Relaxed crystal structures

BaAg2GeS4 (I222), relaxed in r2SCAN+rVV10:
{"group": "I222", "cell": {"a": 6.946, "b": 6.747, "c": 7.957}, "sites": [["Ba", "2a", 0, 0, 0], ["Ge", "2c", 0, 0, 0.5], ["Ag", "4j", 0, 0.5, 0.3018], ["S", "8k", 0.1881, 0.1897, 0.3421]]}

CsAgZrS3 (Cmcm), relaxed in r2SCAN+rVV10:
{"group": "Cmcm", "cell": {"a": 3.854, "b": 15.361, "c": 10.126}, "sites": [["Cs", "4c", 0, 0.7427, 0.25], ["Zr", "4a", 0, 0, 0], ["Ag", "4c", 0, 0.4514, 0.25], ["S", "4c", 0, 0.056, 0.25], ["S", "8f", 0, 0.3861, 0.0305]]}

RbAg2NbS4 (I222), relaxed in r2SCAN+rVV10:
{"group": "I222", "cell": {"a": 7.321, "b": 6.452, "c": 8.472}, "sites": [["Rb", "2a", 0, 0, 0], ["Nb", "2c", 0, 0, 0.5], ["Ag", "4j", 0, 0.5, 0.3244], ["S", "8k", 0.1898, 0.19, 0.3399]]}

CsAgZrS3 (P21/m), relaxed in r2SCAN:
{"group": "P2_1/m", "cell": {"a": 8.887, "b": 3.895, "c": 9.948, "beta": 113.19}, "sites": [["Cs", "2e", 0.2412, 0.25, 0.2683], ["Ag", "2e", 0.0721, 0.25, 0.6074], ["Zr", "2e", 0.6834, 0.25, 0.154], ["S", "2e", 0.1344, 0.25, 0.8747], ["S", "2e", 0.5237, 0.25, 0.8675], ["S", "2e", 0.753, 0.25, 0.4253]]}

RaAg2GeS4 (P3121), relaxed in r2SCAN+rVV10:
{"group": "P3_121", "cell": {"a": 6.492, "c": 16.221}, "sites": [["Ra", "3b", 0.4425, 0, "5/6"], ["Ge", "3a", 0.2817, 0, "1/3"], ["Ag", "6c", 0.9068, 0.2785, 0.4053], ["S", "6c", 0.2487, 0.3243, 0.3265], ["S", "6c", 0.4869, 0.0198, 0.445]]}

RaAg2GeS4 (Ama2), relaxed in r2SCAN+rVV10:
{"group": "Ama2", "cell": {"a": 11.032, "b": 11.107, "c": 6.505}, "sites": [["Ra", "4a", 0, 0, 0.5575], ["Ge", "4b", 0.25, 0.1421, 0.118], ["Ag", "8c", 0.1223, 0.8106, 0.1004], ["S", "4b", 0.25, 0.9647, 0.2824], ["S", "4b", 0.25, 0.1169, 0.7842], ["S", "8c", 0.0876, 0.237, 0.2405]]}
